Computed properties of CsY2Br7 (Cmmm)

This crystal was modelled from CsY2F7 (Cmmm; itself a constructed crystal) by replacing F by Br.

Method
The geometry is from HSE06 (VASP, 520 eV cutoff) under symmetry constraints. Single-point runs followed with TPSS (Quantum ESPRESSO). Values from r2SCAN (VASP) and the machine-learned potential SevenNet-l3i5 follow a separate relaxation.

Computing times, on virtual CPUs of a shared Intel Xeon server
Method | k-points | One run
HSE06 (VASP) | 2×2×3 | not given
r2SCAN (VASP) | 3×3×5 | not given
TPSS (Quantum ESPRESSO) | 3×3×5 | 8.5 min on 6 CPUs
TPSSh (VASP) | 2×2×3 | not given
SevenNet-l3i5 | n/a | under 1 s on 1 CPU
One run is the wall time to compute the 10-atom cell from scratch, at fixed geometry with those k-points, plus any analysis of its bands, orbitals and charges, which differs between methods. Semilocal runs correct the energies, forces and stresses of HSE06 (VASP) for a coarse k-mesh, and a single run's time leaves them out.

The formation energy's elemental references include the Br2 molecule. The HSE06 k-mesh is coarse, which can put its gap about 0.05 eV off.

Structure
The crystal is orthorhombic (Cmmm). Its primitive cell in POSCAR format:
CsY2Br7
1.0
4.4756 -7.2846 0
4.4756 7.2846 0
0 0 5.5986
Br Y Cs
7 2 1
Direct
0.5 0.5 0.5
0.703 0.297 0
0.297 0.703 0
0.0474 0.3294 0.5
0.9526 0.6706 0.5
0.3294 0.0474 0.5
0.6706 0.9526 0.5
0.697 0.303 0.5
0.303 0.697 0.5
0 0 0

Y has 7 Br at 2.80 to 2.91 Å.

Properties
Property | Method and value
Band gap (eV) | HSE06 gives 4.09, r2SCAN gives 3.36, TPSS gives 3.08
Formation energy (eV/atom) | HSE06 gives −2.121, r2SCAN gives −2.258, SevenNet-l3i5 gives −1.949
Volume per atom (Å³) | HSE06 gives 36.51, r2SCAN gives 36.40, SevenNet-l3i5 gives 37.57
Bulk modulus (GPa) | SevenNet-l3i5 gives 24
Harmonic-mean electron mass (m_e) | r2SCAN gives 0.936

In HSE06 the valence edge is mainly Br p; the conduction edge is mainly Y d. LDA in the program GPAW disagrees on the volume per atom, giving 33.47 Å³.

Stability
At 0 K, SevenNet-l3i5 finds a vibration that is very soft or unstable.